Relaxed crystal structures

SrGaZrN3 (R3m), relaxed in r2SCAN+rVV10:
{"group": "R3m", "cell": {"a": 3.319, "c": 25.515}, "sites": [["N", "3a", 0, 0, 0], ["Zr", "3a", 0, 0, 0.3831], ["N", "3a", 0, 0, 0.7574], ["Ga", "3a", 0, 0, 0.8312], ["N", "3a", 0, 0, 0.1948], ["Sr", "3a", 0, 0, 0.6007]]}

Sr2GaHf2N5 (P3m1), relaxed in r2SCAN+rVV10:
{"group": "P3m1", "cell": {"a": 3.311, "c": 14.381}, "sites": [["N", "1a", 0, 0, 0], ["Hf", "1b", "1/3", "2/3", 0.0848], ["N", "1c", "2/3", "1/3", 0.1635], ["Sr", "1a", 0, 0, 0.2918], ["N", "1b", "1/3", "2/3", 0.4107], ["Hf", "1c", "2/3", "1/3", 0.4964], ["N", "1a", 0, 0, 0.5689], ["Ga", "1a", 0, 0, 0.6992], ["N", "1b", "1/3", "2/3", 0.7542], ["Sr", "1c", "2/3", "1/3", 0.8809]]}

SrGaHfN3 (Cmcm), relaxed in r2SCAN+rVV10:
{"group": "Cmcm", "cell": {"a": 3.352, "b": 11.588, "c": 8.708}, "sites": [["Sr", "4c", 0, 0.7362, 0.25], ["Hf", "4a", 0, 0, 0], ["Ga", "4c", 0, 0.4639, 0.25], ["N", "8f", 0, 0.3822, 0.0632], ["N", "4c", 0, 0.0591, 0.25]]}

SrTa2N4 (P2/c), relaxed in r2SCAN+rVV10:
{"group": "P2/c", "cell": {"a": 6.296, "b": 6.222, "c": 5.41, "beta": 105.1}, "sites": [["Ta", "2e", 0, 0.1052, 0.25], ["Ta", "2e", 0, 0.6119, 0.25], ["Sr", "2f", 0.5, 0.3135, 0.25], ["N", "4g", 0.8264, 0.1217, 0.5274], ["N", "4g", 0.8134, 0.6135, 0.5261]]}

Sr2GaHf2N5 (P3m1), relaxed in r2SCAN:
{"group": "P3m1", "cell": {"a": 3.32, "c": 14.415}, "sites": [["N", "1a", 0, 0, 0], ["Hf", "1b", "1/3", "2/3", 0.0847], ["N", "1c", "2/3", "1/3", 0.1632], ["Sr", "1a", 0, 0, 0.2918], ["N", "1b", "1/3", "2/3", 0.4108], ["Hf", "1c", "2/3", "1/3", 0.4963], ["N", "1a", 0, 0, 0.5687], ["Ga", "1a", 0, 0, 0.6989], ["N", "1b", "1/3", "2/3", 0.7539], ["Sr", "1c", "2/3", "1/3", 0.8809]]}
